Relaxed point defects in P5Ac6Te2Rb (P63/mmc)

Each is one defect in a periodic cell, named by the atoms that it adds and removes. Nearby atoms may have rearranged, and its site needn't be the most stable one. Unless it was free, the lattice is the bulk crystal's, which may come from another functional.

One P vacancy (Ac48P39Rb8Te16, charge +3), relaxed in r2SCAN:
111
Lattice="9.079 0 0 4.5395 7.8626 0 0 0 54.0662" pbc="T T T"
P 2.272 3.931 0.003
P 6.807 3.931 0.005
P 9.08 7.861 0
Ac 4.53 2.607 1.798
Ac 9.069 2.691 1.863
Ac 6.875 6.498 1.871
Ac 11.25 6.491 1.886
P 2.244 1.296 3.546
P 6.835 1.296 3.523
P 9.076 5.238 3.546
P 4.539 5.271 3.512
Ac 4.52 0.002 5.44
Ac 2.27 3.9 5.443
Ac 6.768 3.9 5.448
Ac 13.601 7.845 5.397
P 4.536 2.617 7.139
P 9.072 2.629 7.131
P 6.812 6.541 7.137
P 11.341 6.546 7.15
Ac 2.239 1.285 9.022
Ac 6.793 1.286 9.02
Ac 4.517 5.227 9.019
Ac 9.058 5.223 9.007
Te 4.534 0.001 10.952
Te 2.267 3.924 10.952
Te 6.807 3.928 10.956
Te 13.616 7.86 10.962
Rb 4.548 2.626 13.568
Rb 9.086 2.63 13.571
Rb 6.82 6.555 13.571
Rb 11.351 6.555 13.57
Te 0.011 0.009 16.069
Te 4.55 0.01 16.069
Te 2.281 3.941 16.071
Te 6.821 3.94 16.07
Ac 2.267 1.308 18.071
Ac 6.807 1.309 18.071
Ac 4.537 5.24 18.071
Ac 9.076 5.24 18.071
P 4.543 2.625 19.861
P 9.083 2.625 19.861
P 6.813 6.556 19.862
P 11.353 6.556 19.862
Ac 0.001 0.001 21.66
Ac 4.54 0.001 21.66
Ac 2.27 3.932 21.661
Ac 6.809 3.933 21.66
P 2.273 1.314 23.452
P 6.813 1.314 23.451
P 4.543 5.246 23.452
P 9.083 5.246 23.452
Ac 4.54 2.622 25.241
Ac 9.079 2.622 25.242
Ac 6.81 6.553 25.242
Ac 11.349 6.553 25.242
P 0.001 0 27.031
P 4.54 0.001 27.031
P 2.27 3.931 27.031
P 6.809 3.931 27.031
Ac 2.27 1.31 28.822
Ac 6.81 1.309 28.822
Ac 4.54 5.242 28.822
Ac 9.08 5.242 28.821
P 4.537 2.617 30.61
P 9.076 2.618 30.611
P 6.806 6.548 30.611
P 11.345 6.548 30.612
Ac 0 -0.001 32.403
Ac 4.539 0 32.404
Ac 2.27 3.93 32.404
Ac 6.809 3.93 32.404
P 2.266 1.306 34.203
P 6.805 1.306 34.203
P 4.535 5.238 34.203
P 9.075 5.238 34.203
Ac 4.542 2.623 35.994
Ac 9.082 2.622 35.994
Ac 6.812 6.554 35.994
Ac 11.351 6.554 35.994
Te 6.799 3.922 37.993
Te 11.336 3.923 37.994
Te 9.068 7.853 37.993
Te 13.606 7.853 37.993
Rb 2.267 1.307 40.498
Rb 6.799 1.306 40.497
Rb 4.533 5.231 40.496
Rb 9.071 5.234 40.5
Te 0.003 0 43.105
Te 2.272 3.935 43.115
Te 6.811 3.931 43.113
Te 9.084 7.858 43.117
Ac 9.102 2.632 45.049
Ac 6.826 6.574 45.048
Ac 11.38 6.574 45.048
Ac 4.56 2.635 45.062
P 2.276 1.315 46.922
P 6.808 1.32 46.932
P 4.547 5.23 46.937
P 9.081 5.24 46.931
Ac 6.847 3.959 48.624
Ac 11.351 3.961 48.625
Ac 9.101 7.856 48.626
Ac 0.015 0.01 48.674
P 4.539 2.617 50.524
P 6.787 6.567 50.547
P 11.372 6.565 50.529
P 9.081 2.589 50.554
Ac 2.365 1.37 52.188
Ac 6.746 1.365 52.198
Ac 4.553 5.166 52.203
Ac 9.086 5.245 52.274

One P vacancy (Ac48P39Rb8Te16, charge +1, atomic moments summing to 0.5 μB), relaxed in r2SCAN:
111
Lattice="9.079 0 0 4.5395 7.8626 0 0 0 54.0662" pbc="T T T"
P 2.27 3.93 0.006
P 6.809 3.93 0.005
P 9.079 7.862 0.006
Ac 4.535 2.619 1.797
Ac 9.069 2.695 1.855
Ac 6.874 6.501 1.858
Ac 11.246 6.492 1.881
P 2.243 1.289 3.548
P 6.828 1.286 3.539
P 9.07 5.233 3.547
P 4.533 5.264 3.533
Ac 4.517 0.009 5.419
Ac 2.266 3.907 5.418
Ac 6.776 3.912 5.428
Ac 13.603 7.854 5.388
P 4.53 2.612 7.146
P 9.068 2.621 7.144
P 6.807 6.534 7.147
P 11.335 6.538 7.157
Ac 2.24 1.291 9.002
Ac 6.791 1.289 8.998
Ac 4.514 5.231 8.998
Ac 9.058 5.227 8.991
Te 2.265 3.922 10.948
Te 6.801 3.924 10.949
Te 9.07 7.861 10.947
Te 13.611 7.857 10.956
Rb 4.537 2.618 13.577
Rb 9.075 2.62 13.579
Rb 6.807 6.547 13.578
Rb 11.342 6.548 13.578
Te 6.805 3.928 16.062
Te 11.344 3.928 16.061
Te 9.074 7.859 16.061
Te 13.614 7.859 16.06
Ac 2.257 1.299 18.063
Ac 6.797 1.299 18.063
Ac 4.527 5.231 18.063
Ac 9.066 5.231 18.063
P 4.529 2.612 19.839
P 9.069 2.612 19.839
P 6.799 6.543 19.84
P 11.338 6.543 19.84
Ac 6.804 3.927 21.652
Ac 11.344 3.927 21.652
Ac 9.074 7.859 21.652
Ac 13.614 7.859 21.652
P 2.265 1.306 23.433
P 6.805 1.306 23.433
P 4.535 5.237 23.433
P 9.074 5.237 23.433
Ac 4.538 2.619 25.234
Ac 9.078 2.619 25.234
Ac 6.808 6.55 25.234
Ac 11.347 6.55 25.234
P 0 0 27.025
P 4.539 -0.001 27.025
P 2.27 3.93 27.025
P 6.809 3.93 27.025
Ac 2.271 1.311 28.818
Ac 6.811 1.311 28.818
Ac 4.541 5.242 28.818
Ac 9.08 5.242 28.818
P 4.544 2.625 30.62
P 9.084 2.625 30.62
P 6.814 6.556 30.621
P 11.353 6.556 30.621
Ac 0.004 0.004 32.406
Ac 4.544 0.004 32.406
Ac 2.274 3.934 32.406
Ac 6.814 3.934 32.406
P 2.279 1.318 34.22
P 6.819 1.318 34.221
P 4.549 5.25 34.22
P 9.089 5.25 34.22
Ac 4.551 2.631 36
Ac 9.091 2.631 36
Ac 6.821 6.562 36
Ac 11.361 6.562 36
Te 0.004 0.003 38.006
Te 4.543 0.003 38.005
Te 2.273 3.934 38.005
Te 6.813 3.934 38.004
Rb 2.276 1.314 40.493
Rb 6.811 1.314 40.492
Rb 4.543 5.241 40.492
Rb 9.081 5.243 40.493
Te 0.008 0.003 43.117
Te 2.275 3.939 43.125
Te 6.818 3.936 43.123
Te 9.088 7.862 43.126
Ac 4.561 2.634 45.083
Ac 9.105 2.629 45.076
Ac 6.828 6.571 45.076
Ac 11.379 6.57 45.072
P 2.284 1.322 46.917
P 6.812 1.326 46.929
P 4.551 5.239 46.932
P 9.088 5.248 46.929
Ac 6.844 3.949 48.647
Ac 0.017 0.007 48.688
Ac 11.353 3.954 48.656
Ac 9.102 7.851 48.656
P 4.549 2.628 50.529
P 9.086 2.596 50.544
P 6.791 6.574 50.538
P 11.376 6.571 50.528
Ac 2.374 1.368 52.195
Ac 6.745 1.359 52.218
Ac 4.55 5.165 52.221
Ac 9.085 5.241 52.279

One P vacancy (Ac48P39Rb8Te16, charge -1, atomic moments summing to 0.4 μB), loosely relaxed in r2SCAN:
111
Lattice="9.079 0 0 4.5395 7.8626 0 0 0 54.0662" pbc="T T T"
P 4.537 -0.001 0.001
P 2.271 3.928 0.004
P 6.809 3.931 0.006
Ac 4.541 2.618 1.776
Ac 9.071 2.689 1.824
Ac 6.864 6.508 1.831
Ac 11.26 6.498 1.854
P 9.069 5.234 3.532
P 4.533 5.253 3.545
P 2.243 1.288 3.556
P 6.827 1.283 3.552
Ac 9.072 0.001 5.342
Ac 4.526 0.019 5.367
Ac 2.272 3.918 5.371
Ac 6.789 3.921 5.387
P 4.528 2.606 7.155
P 9.068 2.61 7.158
P 6.804 6.528 7.16
P 11.332 6.531 7.168
Ac 6.803 1.295 8.943
Ac 4.522 5.245 8.943
Ac 9.069 5.236 8.936
Ac 2.25 1.299 8.952
Te 2.266 3.921 10.943
Te 6.8 3.92 10.939
Te 9.072 7.858 10.939
Te 13.614 7.857 10.954
Rb 4.538 2.615 13.503
Rb 9.078 2.618 13.505
Rb 6.809 6.547 13.504
Rb 11.344 6.546 13.503
Te 6.806 3.929 16.055
Te 11.345 3.929 16.055
Te 9.076 7.86 16.056
Te 13.614 7.86 16.055
Ac 2.257 1.302 18.056
Ac 6.797 1.302 18.057
Ac 4.527 5.234 18.056
Ac 9.066 5.234 18.056
P 4.531 2.61 19.845
P 9.071 2.61 19.845
P 6.8 6.54 19.847
P 11.34 6.539 19.847
Ac 4.534 0.003 21.651
Ac 9.074 0.003 21.651
Ac 6.804 3.93 21.655
Ac 11.344 3.93 21.655
P 2.266 1.302 23.441
P 6.805 1.302 23.441
P 4.535 5.239 23.438
P 9.075 5.239 23.438
Ac 4.538 2.625 25.238
Ac 9.077 2.625 25.238
Ac 6.807 6.55 25.244
Ac 11.347 6.55 25.244
P 4.539 0.003 27.027
P 9.079 0.003 27.028
P 2.269 3.927 27.032
P 6.809 3.927 27.032
Ac 2.271 1.306 28.822
Ac 6.81 1.306 28.822
Ac 4.541 5.244 28.817
Ac 9.08 5.244 28.817
P 4.543 2.629 30.619
P 9.082 2.629 30.619
P 6.812 6.555 30.623
P 11.352 6.555 30.623
Ac 0.005 0.001 32.406
Ac 4.544 0.001 32.406
Ac 2.274 3.928 32.409
Ac 6.814 3.928 32.409
P 2.278 1.32 34.218
P 6.817 1.32 34.218
P 4.548 5.254 34.217
P 9.087 5.254 34.217
Ac 4.552 2.629 36.007
Ac 9.091 2.628 36.007
Ac 6.822 6.56 36.008
Ac 11.362 6.56 36.008
Te 0.004 0.001 38.005
Te 4.544 0.001 38.003
Te 2.272 3.935 38.003
Te 6.813 3.935 38.002
Rb 2.274 1.315 40.57
Rb 6.81 1.314 40.571
Rb 4.541 5.244 40.569
Rb 9.081 5.246 40.569
Te 0.005 0.004 43.118
Te 4.549 0.001 43.125
Te 6.819 3.94 43.129
Te 11.352 3.94 43.126
Ac 4.55 2.622 45.132
Ac 9.097 2.616 45.127
Ac 6.819 6.564 45.127
Ac 11.368 6.562 45.117
P 2.287 1.329 46.904
P 6.815 1.331 46.91
P 4.549 5.251 46.909
P 9.094 5.253 46.919
Ac 6.828 3.94 48.683
Ac 11.35 3.941 48.701
Ac 9.092 7.842 48.702
Ac 4.548 7.856 48.731
P 4.553 2.625 50.542
P 9.082 2.607 50.521
P 6.794 6.574 50.52
P 11.376 6.573 50.518
Ac 2.357 1.365 52.218
Ac 6.757 1.351 52.244
Ac 4.546 5.172 52.248
Ac 9.08 5.238 52.301

One P vacancy (Ac48P39Rb8Te16, charge +2, atomic moments summing to 0.1 μB), relaxed in r2SCAN:
111
Lattice="9.079 0 0 4.5395 7.8626 0 0 0 54.0662" pbc="T T T"
P 2.27 3.93 0.003
P 6.81 3.93 0.003
P 9.079 7.861 0.003
Ac 4.533 2.613 1.799
Ac 9.068 2.698 1.864
Ac 6.879 6.494 1.87
Ac 11.244 6.487 1.886
P 2.243 1.291 3.537
P 6.833 1.288 3.523
P 9.075 5.237 3.548
P 4.536 5.269 3.515
Ac 4.517 0.005 5.437
Ac 2.267 3.899 5.438
Ac 6.771 3.902 5.443
Ac 13.601 7.848 5.399
P 4.533 2.614 7.136
P 9.07 2.625 7.131
P 6.81 6.536 7.134
P 11.338 6.54 7.146
Ac 2.238 1.286 9.025
Ac 6.789 1.285 9.022
Ac 4.514 5.225 9.022
Ac 9.056 5.223 9.014
Te 2.265 3.922 10.953
Te 6.804 3.925 10.954
Te 9.071 7.862 10.952
Te 13.611 7.856 10.959
Rb 4.544 2.624 13.604
Rb 9.082 2.626 13.607
Rb 6.815 6.552 13.606
Rb 11.348 6.552 13.606
Te 0.005 0.003 16.065
Te 4.546 0.004 16.066
Te 2.276 3.935 16.066
Te 6.815 3.935 16.067
Ac 2.266 1.306 18.078
Ac 6.806 1.307 18.078
Ac 4.536 5.239 18.078
Ac 9.075 5.238 18.078
P 4.539 2.62 19.849
P 9.079 2.62 19.849
P 6.809 6.551 19.849
P 11.348 6.551 19.849
Ac 0.001 0.001 21.662
Ac 4.54 0.001 21.662
Ac 2.27 3.932 21.663
Ac 6.81 3.932 21.662
P 2.271 1.311 23.444
P 6.811 1.311 23.444
P 4.541 5.243 23.443
P 9.08 5.243 23.443
Ac 4.54 2.622 25.241
Ac 9.08 2.622 25.241
Ac 6.81 6.553 25.242
Ac 11.349 6.553 25.242
P 0 0 27.03
P 4.539 0 27.03
P 2.27 3.931 27.031
P 6.809 3.931 27.031
Ac 2.269 1.309 28.82
Ac 6.809 1.309 28.82
Ac 4.539 5.241 28.82
Ac 9.078 5.241 28.82
P 4.538 2.619 30.618
P 9.077 2.619 30.618
P 6.807 6.55 30.618
P 11.347 6.55 30.618
Ac 2.269 3.93 32.401
Ac 6.809 3.93 32.401
Ac 4.539 7.862 32.4
Ac 9.078 7.861 32.4
P 2.27 1.31 34.215
P 6.809 1.31 34.215
P 4.54 5.242 34.215
P 9.079 5.242 34.215
Ac 4.543 2.624 35.987
Ac 9.083 2.624 35.986
Ac 6.813 6.555 35.987
Ac 11.353 6.555 35.987
Te 6.804 3.927 37.997
Te 11.342 3.927 37.998
Te 9.073 7.858 37.998
Te 13.613 7.859 37.999
Rb 2.271 1.309 40.462
Rb 6.803 1.309 40.461
Rb 4.536 5.236 40.461
Rb 9.074 5.237 40.464
Te 0.006 0.004 43.11
Te 2.274 3.939 43.116
Te 6.814 3.934 43.113
Te 9.087 7.861 43.117
Ac 9.105 2.635 45.047
Ac 6.829 6.574 45.047
Ac 11.381 6.575 45.044
Ac 4.562 2.637 45.055
P 2.28 1.319 46.925
P 6.809 1.324 46.937
P 4.549 5.234 46.94
P 9.085 5.245 46.934
Ac 6.848 3.958 48.627
Ac 11.351 3.96 48.633
Ac 9.102 7.854 48.633
Ac 0.018 0.012 48.671
P 4.544 2.623 50.522
P 6.785 6.571 50.549
P 11.376 6.569 50.533
P 9.083 2.591 50.557
Ac 2.375 1.373 52.185
Ac 6.74 1.365 52.202
Ac 4.55 5.161 52.208
Ac 9.086 5.247 52.272

One Te vacancy (Ac48P40Rb8Te15, charge +2), relaxed in r2SCAN:
111
Lattice="9.079 0 0 4.5395 7.8626 0 0 0 54.0662" pbc="T T T"
P 6.801 3.929 0.032
P 11.341 3.93 0.039
P 9.071 7.848 0.034
P 4.533 7.852 0.032
Ac 4.549 2.624 1.717
Ac 9.087 2.62 1.705
Ac 6.812 6.568 1.711
Ac 11.364 6.57 1.705
P 2.257 1.304 3.629
P 6.791 1.308 3.641
P 4.528 5.214 3.637
P 9.066 5.228 3.626
Ac 0.005 0.001 5.326
Ac 6.836 3.953 5.275
Ac 11.331 3.951 5.276
Ac 9.082 7.841 5.27
P 4.527 2.612 7.185
P 11.345 6.548 7.231
P 9.063 2.556 7.268
P 6.76 6.559 7.26
Ac 6.7 1.336 8.831
Ac 2.372 1.363 8.834
Ac 4.512 5.143 8.827
Ac 9.059 5.225 8.973
Te 6.738 3.89 10.904
Te 4.536 0.002 10.97
Te 2.28 3.92 10.954
Rb 4.531 2.614 13.673
Rb 9.072 2.706 13.71
Rb 6.877 6.504 13.712
Rb 11.278 6.51 13.723
Te 13.615 7.86 16.011
Te 2.264 3.922 16.1
Te 6.798 3.924 16.096
Te 9.07 7.86 16.101
Ac 2.254 1.301 18.12
Ac 6.806 1.302 18.117
Ac 4.53 5.241 18.116
Ac 9.07 5.235 18.132
P 4.524 2.608 19.838
P 9.064 2.605 19.849
P 6.791 6.542 19.849
P 11.34 6.543 19.848
Ac 4.54 0.004 21.703
Ac 9.079 0.003 21.707
Ac 2.272 3.933 21.703
Ac 6.807 3.932 21.704
P 2.264 1.305 23.446
P 6.801 1.305 23.446
P 4.532 5.235 23.445
P 9.072 5.236 23.441
Ac 4.542 2.626 25.278
Ac 9.082 2.627 25.277
Ac 6.812 6.556 25.278
Ac 11.351 6.555 25.279
P 4.538 0 27.033
P 9.078 0 27.031
P 2.268 3.929 27.034
P 6.808 3.929 27.035
Ac 2.273 1.314 28.846
Ac 6.813 1.314 28.846
Ac 4.543 5.248 28.844
Ac 9.083 5.248 28.844
P 4.542 2.624 30.617
P 9.081 2.624 30.618
P 6.811 6.553 30.62
P 11.35 6.553 30.62
Ac 0.005 0.006 32.413
Ac 4.544 0.007 32.414
Ac 2.275 3.935 32.415
Ac 6.814 3.935 32.416
P 2.276 1.315 34.214
P 6.815 1.315 34.213
P 4.545 5.248 34.212
P 9.085 5.248 34.212
Ac 4.55 2.631 35.998
Ac 9.089 2.631 35.998
Ac 6.82 6.561 35.999
Ac 11.359 6.561 35.999
Te 0 0.001 37.997
Te 4.54 0.001 37.997
Te 2.27 3.932 37.998
Te 6.81 3.932 37.998
Rb 2.268 1.309 40.476
Rb 6.807 1.309 40.477
Rb 4.538 5.24 40.477
Rb 9.077 5.24 40.477
Te 0 0.002 43.106
Te 4.541 0.002 43.105
Te 2.272 3.931 43.108
Te 6.809 3.929 43.106
Ac 4.559 2.636 45.042
Ac 9.097 2.637 45.041
Ac 6.828 6.569 45.041
Ac 11.367 6.57 45.041
P 2.269 1.311 46.905
P 6.809 1.311 46.908
P 4.539 5.239 46.906
P 9.08 5.239 46.906
Ac 0.014 0.011 48.621
Ac 4.552 0.011 48.619
Ac 2.283 3.946 48.625
Ac 6.823 3.947 48.621
P 4.536 2.613 50.501
P 9.074 2.612 50.502
P 6.805 6.551 50.505
P 11.344 6.552 50.501
Ac 2.282 1.327 52.196
Ac 6.819 1.325 52.201
Ac 4.549 5.248 52.193
Ac 9.091 5.249 52.198

One Te vacancy (Ac48P40Rb8Te15, charge +1, atomic moments summing to 0.2 μB), relaxed in r2SCAN:
111
Lattice="9.079 0 0 4.5395 7.8626 0 0 0 54.0662" pbc="T T T"
P 4.532 0.001 0.014
P 9.072 0.002 0.015
P 6.805 3.935 0.02
P 11.339 3.936 0.02
Ac 4.544 2.615 1.743
Ac 9.087 2.607 1.732
Ac 6.808 6.549 1.74
Ac 11.363 6.549 1.734
P 2.261 1.311 3.62
P 6.792 1.314 3.616
P 4.528 5.237 3.608
P 9.068 5.243 3.608
Ac 6.837 3.938 5.275
Ac 11.33 3.938 5.272
Ac 9.084 7.837 5.257
Ac 4.541 7.862 5.32
P 4.532 2.626 7.161
P 9.061 2.579 7.238
P 6.767 6.558 7.249
P 11.343 6.552 7.239
Ac 6.7 1.339 8.803
Ac 2.379 1.366 8.804
Ac 4.51 5.147 8.796
Ac 9.058 5.221 8.942
Te 6.733 3.889 10.926
Te 4.53 0.001 10.988
Te 2.279 3.909 10.982
Rb 4.524 2.608 13.593
Rb 9.065 2.711 13.649
Rb 6.88 6.493 13.655
Rb 11.263 6.498 13.663
Te 13.611 7.857 15.998
Te 6.802 3.924 16.08
Te 11.334 3.924 16.086
Te 9.068 7.85 16.087
Ac 2.248 1.296 18.099
Ac 6.802 1.297 18.096
Ac 4.526 5.237 18.095
Ac 9.064 5.23 18.113
P 4.522 2.605 19.834
P 9.062 2.603 19.847
P 6.788 6.54 19.847
P 11.338 6.541 19.845
Ac 4.536 0 21.686
Ac 2.268 3.929 21.685
Ac 6.802 3.929 21.686
Ac 13.615 7.861 21.686
P 2.261 1.303 23.44
P 6.799 1.303 23.44
P 4.53 5.232 23.44
P 9.069 5.232 23.436
Ac 4.54 2.623 25.268
Ac 9.08 2.624 25.269
Ac 6.811 6.555 25.268
Ac 11.349 6.555 25.268
P 6.807 3.93 27.032
P 11.346 3.93 27.032
P 9.076 7.859 27.032
P 13.615 7.859 27.03
Ac 2.274 1.317 28.849
Ac 6.815 1.317 28.849
Ac 4.545 5.248 28.85
Ac 9.084 5.247 28.851
P 4.542 2.623 30.621
P 9.082 2.622 30.622
P 6.812 6.556 30.621
P 11.352 6.556 30.622
Ac 0.009 0.008 32.431
Ac 4.549 0.009 32.43
Ac 2.279 3.941 32.429
Ac 6.818 3.941 32.429
P 2.279 1.318 34.212
P 6.817 1.319 34.213
P 4.548 5.248 34.213
P 9.087 5.248 34.213
Ac 4.555 2.635 36.018
Ac 9.095 2.634 36.018
Ac 6.824 6.567 36.018
Ac 11.365 6.567 36.018
Te 0.002 0.002 38.005
Te 4.542 0.002 38.003
Te 2.273 3.933 38.003
Te 6.812 3.934 38.003
Rb 2.273 1.314 40.53
Rb 6.813 1.314 40.53
Rb 4.543 5.246 40.53
Rb 9.083 5.245 40.53
Te 0.002 0.003 43.099
Te 4.543 0.003 43.1
Te 2.272 3.935 43.098
Te 6.812 3.934 43.099
Ac 4.556 2.635 45.072
Ac 9.098 2.635 45.071
Ac 6.827 6.567 45.072
Ac 11.366 6.566 45.072
P 2.275 1.319 46.891
P 6.815 1.32 46.893
P 4.546 5.25 46.891
P 9.084 5.249 46.891
Ac 0.011 0.004 48.661
Ac 4.551 0.004 48.659
Ac 2.282 3.939 48.661
Ac 6.82 3.939 48.661
P 4.538 2.625 50.487
P 9.078 2.625 50.487
P 6.808 6.559 50.492
P 11.348 6.559 50.489
Ac 2.279 1.311 52.239
Ac 6.816 1.312 52.243
Ac 4.548 5.238 52.238
Ac 9.086 5.238 52.241

One Rb vacancy (Ac48P40Rb7Te16, charge -1), relaxed in r2SCAN:
111
Lattice="9.079 0 0 4.5395 7.8626 0 0 0 54.0662" pbc="T T T"
Ac 4.536 2.615 1.792
Ac 9.074 2.614 1.79
Ac 6.803 6.542 1.79
Ac 11.345 6.543 1.791
P 2.268 1.314 3.533
P 6.814 1.312 3.533
P 4.541 5.241 3.544
P 9.082 5.238 3.538
Ac 6.799 3.919 5.379
Ac 11.339 3.917 5.378
Ac 4.532 7.849 5.379
Ac 9.068 7.852 5.377
P 4.538 2.61 7.121
P 9.075 2.614 7.128
P 6.815 6.552 7.119
P 11.34 6.554 7.117
Ac 2.241 1.3 8.988
Ac 6.798 1.295 8.983
Ac 4.521 5.226 8.989
Ac 9.064 5.206 8.991
Te 9.075 0.011 10.929
Te 6.815 3.917 10.929
Te 11.34 3.919 10.934
Te 9.075 7.858 10.939
Rb 4.543 2.626 13.511
Rb 6.789 6.543 13.511
Rb 11.36 6.54 13.512
Te 9.073 0.008 16.105
Te 6.816 3.916 16.106
Te 11.338 3.918 16.101
Te 9.076 7.858 16.094
Ac 2.245 1.296 18.045
Ac 6.794 1.291 18.048
Ac 4.52 5.224 18.041
Ac 9.065 5.212 18.042
P 4.541 2.611 19.911
P 9.072 2.614 19.895
P 6.811 6.549 19.911
P 11.343 6.553 19.916
Ac 11.335 3.914 21.647
Ac 9.065 7.849 21.646
Ac 6.804 3.92 21.652
Ac 4.534 7.852 21.651
P 2.272 1.315 23.497
P 6.81 1.31 23.494
P 4.537 5.238 23.482
P 9.085 5.239 23.494
Ac 4.538 2.614 25.243
Ac 9.071 2.61 25.238
Ac 6.8 6.542 25.236
Ac 11.348 6.546 25.242
P 0.006 0 27.072
P 2.271 3.934 27.068
P 6.814 3.937 27.07
P 9.079 7.861 27.064
Ac 2.27 1.309 28.82
Ac 6.805 1.308 28.818
Ac 4.537 5.233 28.82
Ac 9.078 5.236 28.823
P 4.544 2.623 30.645
P 9.083 2.621 30.642
P 6.813 6.56 30.64
P 11.354 6.56 30.64
Ac 6.812 3.936 32.405
Ac 11.35 3.936 32.407
Ac 4.541 7.86 32.411
Ac 9.082 7.86 32.409
P 2.279 1.321 34.223
P 6.818 1.323 34.225
P 4.55 5.248 34.228
P 9.087 5.248 34.228
Ac 4.55 2.628 36.007
Ac 9.092 2.629 36.007
Ac 6.821 6.566 36.006
Ac 11.36 6.564 36.005
Te 0.005 0.003 38
Te 4.544 0.004 38.001
Te 2.274 3.934 37.999
Te 6.813 3.935 37.996
Rb 2.271 1.312 40.554
Rb 6.81 1.312 40.554
Rb 4.54 5.245 40.555
Rb 9.081 5.244 40.554
Te 0.004 0.003 43.089
Te 4.543 0.002 43.09
Te 2.273 3.936 43.09
Te 6.813 3.936 43.091
Ac 4.55 2.631 45.09
Ac 9.092 2.629 45.092
Ac 6.819 6.564 45.09
Ac 11.363 6.563 45.091
P 2.281 1.319 46.875
P 6.817 1.32 46.872
P 4.55 5.249 46.874
P 9.087 5.252 46.871
Ac 0.001 0.003 48.689
Ac 4.544 0 48.692
Ac 2.271 3.934 48.687
Ac 6.814 3.931 48.69
P 4.543 2.626 50.456
P 9.086 2.625 50.46
P 6.813 6.556 50.455
P 11.355 6.555 50.458
Ac 2.27 1.304 52.279
Ac 6.806 1.305 52.277
Ac 4.539 5.238 52.281
Ac 9.076 5.24 52.28
P 0.002 0.001 54.031
P 4.543 0.002 54.035
P 2.273 3.932 54.028
P 6.812 3.932 54.029

One Ac vacancy (Ac47P40Rb8Te16, charge -3), relaxed in r2SCAN:
111
Lattice="9.079 0 0 4.5395 7.8626 0 0 0 54.0662" pbc="T T T"
P 4.541 0.001 0.003
Ac 4.534 2.616 1.798
Ac 11.345 6.55 1.8
Ac 6.809 6.55 1.794
P 4.542 5.242 3.578
P 2.377 1.248 3.679
P 6.715 1.257 3.664
P 9.077 5.369 3.681
Ac 9.09 0.062 5.257
Ac 6.866 3.917 5.262
Ac 11.323 3.923 5.273
Ac 4.557 0.014 5.385
P 4.521 2.646 7.232
P 9.071 2.615 7.175
P 6.778 6.534 7.226
P 11.361 6.521 7.231
Ac 2.265 1.304 8.922
Ac 6.813 1.312 8.924
Ac 4.539 5.245 8.918
Ac 9.07 5.246 8.918
Te 4.538 0.002 10.97
Te 9.074 0.01 10.991
Te 6.815 3.923 10.989
Te 11.335 3.925 10.988
Rb 4.54 2.62 13.455
Rb 9.078 2.62 13.466
Rb 6.811 6.554 13.454
Rb 11.346 6.554 13.454
Te 2.269 3.929 16.078
Te 6.806 3.929 16.078
Te 4.538 7.857 16.077
Te 9.077 7.859 16.073
Ac 2.258 1.305 18.064
Ac 6.795 1.305 18.064
Ac 4.527 5.236 18.066
Ac 9.066 5.237 18.065
P 4.532 2.607 19.865
P 9.071 2.607 19.864
P 6.801 6.54 19.865
P 11.341 6.54 19.865
Ac 4.535 0.005 21.67
Ac 9.074 0.005 21.67
Ac 6.805 3.938 21.669
Ac 11.344 3.938 21.669
P 2.267 1.305 23.45
P 6.806 1.304 23.45
P 4.537 5.234 23.451
P 9.076 5.234 23.451
Ac 4.538 2.624 25.249
Ac 9.078 2.624 25.249
Ac 6.808 6.558 25.247
Ac 11.347 6.557 25.247
P 2.27 3.932 27.03
P 6.809 3.932 27.03
P 4.54 7.861 27.032
P 9.079 7.862 27.032
Ac 2.271 1.309 28.811
Ac 6.81 1.309 28.812
Ac 4.541 5.238 28.813
Ac 9.08 5.238 28.813
P 4.542 2.627 30.616
P 9.082 2.627 30.616
P 6.813 6.56 30.615
P 11.352 6.56 30.615
Ac 2.274 3.927 32.393
Ac 6.813 3.927 32.393
Ac 4.544 7.856 32.394
Ac 9.083 7.856 32.394
P 2.278 1.324 34.206
P 6.817 1.324 34.206
P 4.548 5.255 34.207
P 9.087 5.255 34.207
Ac 4.552 2.625 35.997
Ac 9.091 2.626 35.997
Ac 6.823 6.557 35.997
Ac 11.361 6.557 35.997
Te 0.004 0.004 37.986
Te 4.543 0.004 37.986
Te 2.272 3.935 37.986
Te 6.812 3.935 37.986
Rb 2.273 1.313 40.597
Rb 6.808 1.312 40.597
Rb 4.541 5.245 40.598
Rb 9.082 5.246 40.597
Te 4.542 0.002 43.093
Te 2.281 3.939 43.081
Te 6.804 3.94 43.087
Te 4.545 7.857 43.088
Ac 4.547 2.619 45.137
Ac 9.085 2.624 45.126
Ac 6.816 6.558 45.14
Ac 11.352 6.561 45.138
P 2.274 1.334 46.847
P 6.831 1.33 46.846
P 9.095 5.24 46.847
P 4.549 5.25 46.861
Ac 6.804 3.928 48.745
Ac 11.334 3.921 48.742
Ac 4.536 7.852 48.745
Ac 9.071 7.852 48.753
P 4.551 2.594 50.417
P 6.831 6.571 50.422
P 11.333 6.58 50.42
P 9.082 2.624 50.477
Ac 4.52 5.222 52.278
Ac 2.21 1.322 52.405
Ac 6.836 1.322 52.394
Ac 9.064 5.175 52.406
P 2.359 3.984 53.982
P 6.705 3.997 53.975
P 4.54 7.734 53.969
